Relaxed structures: amorphous Si46S40Te14

A learned potential made each cell by melting and quenching, and DFT then relaxed it at 0 K.

A cell of the glass, with its volume free (40 S, 46 Si and 14 Te atoms), relaxed in r2SCAN+rVV10:
100
Lattice="14.1381 0 0 0 14.1381 0 0 0 14.1381" pbc="T T T"
Si 7.295 1.273 0.307
Te 9.57 11.858 0.329
Si 4.368 10.228 0.384
Te 6.018 3.427 0.458
Si 12.658 6.973 0.512
S 10.801 5.849 0.557
Te 6.335 8.669 0.824
S 2.383 9.447 0.768
S 12.153 0.424 1.171
Te 0.839 3.743 1.28
S 12.198 8.938 1.29
Si 2.559 7.349 1.43
Si 3.868 0.186 1.597
Si 0.413 6.256 1.797
Si 8.009 10.465 1.821
Si 4.639 12.079 1.851
Si 10.641 13.33 2.058
Si 7.533 0.225 2.439
Si 4.995 2.135 2.392
S 0.831 13.106 2.492
Si 10.684 5.937 2.738
Si 6.764 12.174 2.782
Si 13.108 13.951 2.991
Si 11.227 8.266 3.09
S 9.467 0.564 3.205
Si 2.267 0.33 3.259
Si 1.855 2.655 3.33
S 11.759 4.175 3.262
S 3.478 11.038 3.319
S 3.504 7.22 3.41
S 11.813 12.335 3.545
S 8.717 5.583 3.565
S 3.828 3.397 3.694
S 6.45 1.48 3.794
Te 9.195 9.54 3.856
Si 0.012 6.642 4.088
Te 0.303 10.426 4.635
S 12.988 1.114 4.671
Si 12.838 8.482 4.732
Si 13.11 4.717 4.828
S 6.507 11.877 4.906
Si 0.238 2.762 5.008
Si 2.083 7.099 5.012
Si 4.363 11.818 5.066
Te 3.15 13.982 5.613
Si 8.978 5.15 5.686
S 6.97 4.513 5.981
Te 5.49 8.056 6.06
S 2.09 5.3 6.232
Si 1.751 9.084 6.225
S 10.183 3.543 6.393
Si 3.904 9.992 6.463
S 9.323 6.924 6.838
Si 11.995 4.623 6.868
Si 12.247 8.594 6.993
S 0.833 2.406 7.055
S 13.782 13.081 7.525
Te 7.62 13.998 7.524
S 4.578 3.525 7.633
Te 10.881 10.584 7.695
Si 11.251 6.641 7.762
Si 3.325 5.231 7.984
Si 0.185 8.807 7.995
Si 6.469 4.381 8.059
Si 13.341 3.213 8.228
Si 4.74 7.096 8.267
Si 4.514 10.296 8.639
S 6.663 10.367 8.827
Si 12.893 11.62 8.811
S 11.995 1.673 8.894
S 0.395 6.87 8.874
Si 13.416 0.13 9.247
S 6.424 6.171 9.22
S 3.415 12.061 9.166
Si 6.989 12.386 9.35
S 7.722 3.249 9.404
Si 6.939 1.276 9.483
S 3.864 8.503 9.644
S 0.202 10.239 9.565
S 4.807 1.168 9.699
S 1.247 0.757 9.857
S 11.076 6.53 9.916
Si 4.906 13.228 10.152
Si 0.014 4.152 10.26
Te 2.489 4.624 10.328
Si 13.149 6.294 10.437
S 12.412 12.861 10.497
S 8.587 12.415 10.805
Si 7.886 0.186 11.431
Si 1.103 1.454 11.869
S 13.699 2.929 11.999
Si 4.44 12.968 12.407
S 3.026 2.124 12.529
Te 13.768 7.654 12.458
S 4.433 10.849 12.45
Te 9.345 1.551 12.945
S 6.46 13.806 13.063
S 0.866 13.965 13.249
Si 2.944 0.264 13.585
Te 4.1 6.305 13.998

A cell of the glass, with its volume free (40 S, 46 Si and 14 Te atoms), relaxed in r2SCAN+rVV10:
100
Lattice="14.1143 0 0 0 14.1143 0 0 0 14.1143" pbc="T T T"
S 2.429 0.284 0.093
Si 13.057 12.436 0.191
Si 1.819 6.951 0.444
S 1.841 9.078 0.46
Si 6.98 7.783 0.641
Te 4.855 11.199 0.612
Te 10.781 7.633 0.713
Te 13.761 2.787 0.937
Te 9.093 11.513 0.966
S 3.692 3.08 1.105
Si 8.2 4.611 1.077
Si 7.024 10.056 1.212
Si 13.809 5.297 1.316
Si 4.82 7.203 1.383
S 11.664 13.601 1.353
Si 1.961 1.896 1.458
Si 3.638 9.248 1.629
S 9.798 3.216 1.666
Si 8.681 6.734 1.834
Te 0.551 11.813 2.02
Si 11.81 6.102 2.393
S 1.311 6.21 2.385
Si 6.839 4.441 2.995
Si 12.676 12.847 3.06
Te 6.329 1.99 3.274
Si 10.366 4.484 3.33
Si 4.994 5.85 3.326
S 1.588 1.256 3.446
Si 6.952 10.045 3.59
S 3.06 9.611 3.689
S 4.298 13.295 3.836
Si 3.134 4.488 4.008
S 7.43 12.117 4.039
S 11.446 11.599 4.304
S 12.998 0.338 4.405
Te 12.38 7.493 4.43
S 9.566 0.409 4.723
Si 3.235 0.81 4.742
Si 8.42 4.781 4.67
Si 4.955 9.524 4.737
Si 4.557 2.74 4.941
Te 12.021 3.478 5.049
Te 8.817 9.086 5.028
Si 5.759 12.602 5.212
Si 5.081 7.207 5.292
Si 11.352 13.484 5.299
Te 2.64 6.432 5.836
Si 8.292 6.785 5.899
Si 11.815 5.725 6.152
S 5.021 10.961 6.377
S 2.247 14.077 6.463
Si 8.69 0.923 6.57
S 6.56 0.018 6.735
Si 5.935 2.231 6.727
Si 8.091 3.224 6.661
S 6.374 6.713 6.912
S 1.239 3.291 7.027
S 11.834 13.517 7.346
S 13.535 6.181 7.357
Si 9.906 6.168 7.522
S 11.453 9.407 7.509
Si 2.36 1.624 7.783
Si 2.377 4.88 7.925
S 8.825 11.864 8.197
Si 9.877 13.718 8.156
Si 4.46 2.317 8.473
S 4.349 4.45 8.591
Si 8.836 4.364 8.672
Si 10.773 7.865 8.871
Si 10.336 10.536 8.937
Si 13.254 5.721 9.424
S 1.698 0.931 9.713
S 7.172 5.083 9.9
S 9.295 8.994 9.95
Te 12.574 3.334 9.967
S 11.963 11.339 10.032
S 10.525 0.294 10.063
Te 1.559 5.803 10.101
Si 3.707 1.272 10.413
S 12.231 7.33 10.363
S 7.17 1.446 10.505
Si 10.134 3.628 10.51
S 4.487 13.463 10.923
Si 9.191 1.542 11.207
S 7.486 12.273 11.731
Si 6.33 14.074 11.821
S 3.797 2.744 11.939
S 10.036 5.261 11.891
Si 7.906 5.391 11.92
Si 11.474 12.102 11.968
Te 6.964 7.674 12.233
Te 13.29 13.867 12.27
Si 9.274 12.738 12.84
S 9.373 0.778 13.201
S 7.208 3.937 13.357
S 12.257 10.681 13.402
S 0.123 6.239 13.499
Si 4.035 1.596 13.706
S 5.955 0.625 13.832
S 3.722 6.279 13.872

A cell of the glass, with its volume free (40 S, 46 Si and 14 Te atoms), relaxed in r2SCAN+rVV10:
100
Lattice="14.3254 0 0 0 14.3254 0 0 0 14.3254" pbc="T T T"
S 4.447 9.66 0.005
S 10.512 10.513 0.021
Si 13.418 2.961 0.291
Te 11.522 14.214 0.399
Te 7.687 4.795 0.59
Te 2.823 6.191 0.755
Te 4.792 14.095 0.818
Si 9.134 13.864 1.131
Si 10.424 8.773 1.268
Si 8.232 1.68 1.363
Si 9.791 3.402 1.49
S 13.528 4.638 1.641
Si 3.815 8.323 1.559
Te 0.242 1.215 2.01
S 3.94 3.25 2.009
S 12.375 8.249 1.974
Te 1.985 9.679 2.64
Si 4.85 1.408 2.679
S 9.072 8.798 2.924
S 5.234 7.501 2.976
Si 2.384 2.4 3.105
Si 9.29 12.785 3.183
Si 7.002 1.985 3.333
Si 13.946 3.342 3.285
S 11.073 11.608 3.307
S 5.967 10.703 3.401
Si 11.991 7.55 3.942
S 3.335 0.803 4.111
S 7.152 3.987 4.145
S 1.426 3.836 4.307
S 13.769 6.495 4.447
Si 10.153 10.024 4.352
Si 7.52 11.756 4.416
Si 5.245 9.018 4.522
S 9.795 0.004 4.613
S 12.453 3.03 4.721
Te 10.247 5.925 4.663
Si 2.867 8.999 4.862
Si 7.807 0.629 5.025
Si 12.49 5.082 5.432
S 11.81 9.149 5.354
S 6.49 13.323 5.414
S 2.504 6.963 5.453
S 8.67 10.544 5.794
Te 1.306 10.633 6.192
Si 6.925 3.618 6.254
S 4.781 3.767 6.587
S 7.863 1.771 6.804
Si 5.397 8.686 6.892
S 5.185 10.824 7.151
Te 13.737 13.277 7.222
S 13.438 4.767 7.335
Si 3.531 7.34 7.286
S 3.329 13.421 7.647
Te 8.322 4.952 7.85
Si 0.121 8.829 7.886
Si 3.252 11.334 7.884
S 1.532 1.793 8.025
Si 4.396 5.274 8.071
Si 1.368 14.003 8.421
Si 13.567 6.596 8.463
S 6.71 8.203 8.522
Te 12.739 10.38 8.896
Si 6.424 6.097 9.002
Si 2.122 8.286 8.964
S 11.642 6.688 9.385
Si 2.789 4.677 9.717
Te 6.028 2.133 9.815
Si 1.189 6.403 9.942
Si 2.016 2.492 9.965
Si 2.821 10.274 9.966
Te 12.409 2.582 10.073
Si 11.707 8.602 10.347
Si 1.601 13.388 10.735
S 9.699 9.107 10.966
S 4.673 9.999 10.999
S 1.245 11.264 11.044
Si 3.926 1.74 11.106
S 9.221 1.143 11.309
Si 0.156 2.057 11.395
Si 6.266 5.704 11.363
S 9.752 4.615 11.624
Si 4.073 4.891 11.662
Te 3.933 13.628 11.652
Si 10.635 2.66 11.876
Si 7.35 1.975 11.994
S 0.892 6.81 12.03
S 0.162 14.314 12.057
S 12.622 8.636 12.279
Si 7.801 4.246 12.479
Si 4.515 8.472 12.538
S 6.434 7.521 12.552
Si 2.942 6.681 12.658
S 4.01 3.059 12.829
Si 10.613 8.942 12.885
S 0.453 3.412 13.057
S 7.974 13.134 13.812
Si 6.889 0.695 13.995
S 9.84 7.371 14.11
Si 11.162 2.345 14.152

A cell of the glass, with its volume free (40 S, 46 Si and 14 Te atoms), relaxed in r2SCAN+rVV10:
100
Lattice="14.0944 0 0 0 14.0944 0 0 0 14.0944" pbc="T T T"
S 13.191 7.627 0.004
Si 4.273 8.706 0.007
S 9.244 10.348 0.185
Si 13.861 1.314 0.292
S 2.215 9.164 0.474
S 10.462 3.056 0.664
Te 4.314 4.064 0.906
Te 7.064 4.133 0.872
Si 7.709 13.192 0.854
Te 10.239 13.221 1.036
S 13.593 4.456 1.318
Si 7.631 7.362 1.782
Si 6.538 11.407 1.883
S 6.958 0.885 1.991
Si 10.7 1.388 2.025
Si 8.921 9.354 2.069
Te 5.121 7.599 2.202
Si 13.103 1.15 2.584
S 10.991 9.299 2.619
S 13.748 13.25 2.982
Te 3.108 1.243 3.213
Si 8.688 1.807 3.234
Te 4.547 12.037 3.235
Si 7.707 3.932 3.311
Si 3.93 3.632 3.368
S 7.839 10.643 3.386
Si 5.374 0.284 3.519
Si 8.415 6.152 3.755
S 13.734 2.582 4.07
S 10.544 6.19 4.119
S 2.413 4.9 4.215
Si 11.064 8.248 4.477
Si 5.836 3.782 4.668
Si 5.648 6.056 4.667
S 13.127 8.349 4.995
S 8.682 0.752 5.059
Si 13.725 13.227 5.112
Si 6.571 0.781 5.512
S 7.437 6.928 5.513
S 2.472 8.043 5.543
Si 3.528 6.163 5.591
Te 11.465 12.438 5.718
Si 14.002 1.365 5.823
S 9.797 9.254 5.845
Te 1.457 11.641 5.798
S 5.872 2.536 6.455
S 1.856 1.798 6.628
S 6.371 13.167 6.76
Si 13.094 8.712 7.124
S 12.517 1.871 7.277
Si 2.102 7.497 7.574
S 3.198 5.68 7.676
Si 10.79 9.028 7.748
Te 6.903 9.864 7.716
Si 0.086 10.758 7.733
Si 12.415 12.315 8.046
S 0.055 7.085 8.07
S 9.221 0.79 8.511
Si 1.517 0.9 8.534
Si 13.268 0.378 8.644
Si 7.429 13.683 8.564
S 3.093 13.55 8.689
S 9.86 7.415 8.819
S 3.109 8.898 8.855
Si 10.583 11.111 8.932
S 7.921 4.032 9.146
Si 8.193 11.525 9.081
Si 8.051 8.426 9.459
Si 1.618 10.28 9.517
S 6.238 0.854 9.792
Si 8.043 2.014 9.799
S 6.578 6.93 9.878
S 1.827 2.482 9.974
Si 2.806 12.178 10.329
S 4.835 11.57 10.802
Te 12.626 0.786 11.011
Si 8.434 10.181 10.976
Si 7.918 4.319 11.274
Te 0.062 9.387 11.283
Te 10.849 10.674 11.404
Si 1.002 1.335 11.554
S 8.661 2.376 11.807
S 5.842 4.534 11.892
Si 6.018 6.677 11.954
S 4.208 7.784 12.144
Si 2.009 13.422 12.188
S 12.639 4.414 12.295
Te 9.489 6.023 12.351
Si 5.249 12.461 12.733
S 1.612 6.018 12.83
S 7.186 13.465 12.873
Si 7.599 9.621 13.082
Si 1.01 8.04 13.195
S 3.817 13.955 13.245
S 1.416 2.335 13.426
Si 7.656 7.313 13.491
Si 13.778 5.624 13.65
Te 0.123 12.886 13.807
Si 12.462 3.192 14.039
Si 5.646 10.544 14

A cell of the glass, with its volume free (40 S, 46 Si and 14 Te atoms), relaxed in r2SCAN+rVV10:
100
Lattice="14.1906 0 0 0 14.1906 0 0 0 14.1906" pbc="T T T"
Si 9.257 1.178 0.008
S 13.919 3.456 0.2
Si 8.659 4.465 0.507
S 9.476 6.419 0.54
Si 4.129 13.92 0.577
S 10.336 3.053 0.809
S 5.449 12.267 0.881
Si 13.551 8.472 0.966
Si 0.196 11.975 1.019
Si 0.334 0.089 1.089
Si 1.73 8.855 1.139
Te 10.409 10.676 1.181
S 12.767 6.591 1.722
S 8.351 0.445 1.787
Te 12.129 0.237 2.014
Si 6.634 1.759 2.026
S 3.033 7.402 2.001
Si 12.778 10.484 1.966
S 6.481 8.701 2.156
Si 1.841 10.859 2.286
Te 2.488 0.515 2.469
Te 7.247 4.16 2.587
Si 4.505 8.6 3.013
Si 5.556 12.399 3.033
Si 3.859 10.844 3.465
S 7.401 11.718 3.827
Te 5.552 0.61 4.026
Si 7.172 9.583 4.005
S 12.734 10.445 4.114
Te 9.532 8.912 4.348
Si 0.658 10.695 4.289
S 14.097 0.145 4.835
S 4.611 7.366 4.753
S 1.408 4.185 5.054
S 9.7 5.238 5.295
Te 12.985 7.049 5.451
Si 0.877 12.587 5.568
S 12.311 3.138 5.737
Si 3.286 10.752 5.709
Si 5.876 8.688 5.831
S 1.59 9.414 5.757
Si 13.712 4.715 5.882
S 2.882 12.789 6.298
Si 10.829 6.497 6.65
Si 9.387 8.316 6.795
Si 13.271 14.121 6.804
S 11.177 0.266 6.925
Si 8.711 4.501 7.04
Si 2.15 4.557 7.05
S 6.751 5.369 6.988
S 4.825 10.133 7.033
S 8.346 2.422 7.321
Si 7.256 7.422 7.316
S 13.808 12.131 7.259
Te 2.949 6.671 7.58
S 3.218 2.83 7.728
Te 8.425 12.089 7.687
Si 12.945 2.732 7.771
S 0.302 1.27 7.907
S 14.127 4.605 8.028
Si 9.461 9.963 8.503
Si 11.21 1.418 8.785
Te 10.414 5.176 8.832
Si 9.214 2.519 9.349
S 6.954 7.455 9.458
Te 11.769 9.86 9.529
S 6.213 0.229 9.606
Si 3.098 3.184 9.827
Si 7.314 12.617 9.905
Si 7.952 9.213 10.173
Te 12.313 13.842 10.275
S 3.014 1.18 10.54
S 4.662 4.438 10.601
S 2.994 7.569 10.618
Si 7.939 1.016 10.657
S 1.433 4.2 10.661
Te 6 10.717 10.784
Si 2.98 5.547 11.286
S 8.7 13.298 11.403
S 14.02 7.634 11.593
S 11.641 3.046 11.742
Si 10.933 9.734 11.91
S 9.014 8.757 12.005
Si 12.508 1.109 12.264
Si 1.851 7.734 12.383
Si 2.548 1.39 12.61
Si 7.46 1.943 12.803
S 7.706 4.11 12.826
Te 13.811 11.421 12.797
Si 12.525 8.238 13.036
S 2.897 13.479 13.087
Si 11.295 11.739 13.22
S 2.484 5.92 13.335
Si 0.302 1.576 13.431
S 2.478 9.468 13.393
Si 11.972 3.929 13.649
S 3.796 2.8 13.694
Si 11.215 14.082 13.824
Si 11.578 6.269 14.13
Si 5.488 1.532 14.162

A cell of the glass, with its volume free (40 S, 46 Si and 14 Te atoms), relaxed in r2SCAN+rVV10:
100
Lattice="14.3301 0 0 0 14.3301 0 0 0 14.3301" pbc="T T T"
Si 6.891 5.782 0.067
S 4.468 8.718 0.563
S 9.709 0.582 0.727
Si 11.619 1.558 0.717
S 7.722 3.874 0.699
Si 0.592 5.325 0.662
S 7.368 10.621 0.8
S 5.541 0.967 0.862
Si 2.096 3.627 1.333
Si 4.271 4.407 1.3
Si 6.022 2.913 1.635
Si 5.93 7.472 1.598
Te 11.139 5.221 1.981
S 13.087 8.335 2.217
Si 13.438 6.191 2.339
S 3.727 12.755 2.327
Si 7.003 9.352 2.524
S 2.324 7.016 2.705
S 0.369 11.053 2.739
S 0.449 0.03 2.829
Si 9.681 0.209 2.831
Si 4.786 0.273 2.837
Si 12.768 0.775 2.869
Si 4.355 6.208 2.855
S 11.507 13.437 3.211
S 1.763 3.191 3.389
Te 9.335 9.08 3.393
Te 7.7 13.322 3.662
Si 3.626 2.033 3.785
S 3.523 9.748 3.825
S 9.601 2.017 3.917
Si 5.916 2.588 3.915
Si 13.766 9.508 3.87
Te 8.378 5.26 4.128
Si 3.649 11.824 4.222
Si 0.427 12.648 4.152
S 13.906 5.6 4.331
S 12.697 2.298 4.424
Si 5.577 9.876 4.413
Si 1.35 6.776 4.597
Si 7.706 1.31 4.718
S 12.106 10.386 4.991
Si 8.371 7.542 5.137
Si 4.899 6.19 5.164
Si 6.341 4.386 5.305
S 0.632 8.643 5.396
S 5.425 11.791 5.42
S 2.082 12.537 5.483
S 3.203 1.39 5.804
Si 6.194 8.082 5.798
Si 13.079 12.112 5.776
Si 12.699 1.434 6.365
Te 2.761 5.834 6.45
S 11.693 13.729 6.536
S 0.392 1.182 6.873
S 7.872 1.445 6.858
Si 6.453 3.05 7.227
Si 4.488 1.788 7.436
Te 9.484 7.505 7.389
S 11.45 2.559 7.646
S 13.742 11.619 7.765
Si 7.089 8.011 8.006
S 5.041 14.169 8.191
Si 12.74 13.345 8.529
Si 0.082 0.679 8.947
S 7.512 9.936 8.919
S 9.165 4.321 8.998
S 3.318 2.421 9.181
Si 7.07 4.17 9.203
Te 5.77 6.369 9.422
Si 3.773 0.429 9.777
Te 0.598 4.892 9.815
Si 11.706 2.519 9.88
Te 1.658 13.397 10.046
S 11.359 12.825 10.051
S 4.467 11.346 10.161
Si 14.028 2.587 10.288
Si 6.392 10.5 10.611
Si 9.242 3.077 10.809
Si 11.171 0.485 10.9
S 6.983 3.133 11.028
S 11.356 5.723 10.982
S 9.165 0.909 11.373
S 7.317 12.223 11.467
S 4.736 0.328 11.688
Si 13.361 5.672 11.684
Si 5.224 12.599 11.726
S 6.205 8.998 12.103
Si 10.121 4.595 12.404
S 13.785 7.619 12.417
Si 0.069 2.228 12.601
Te 8.773 6.66 12.981
Te 12.781 0.248 13.094
Te 4.681 5.253 13.275
Te 1.619 7.036 13.402
Si 13.567 4.209 13.474
S 4.507 11.88 13.594
Te 2.194 1.761 13.868
Si 5.691 10.116 13.884
Si 11.454 3.798 14.266
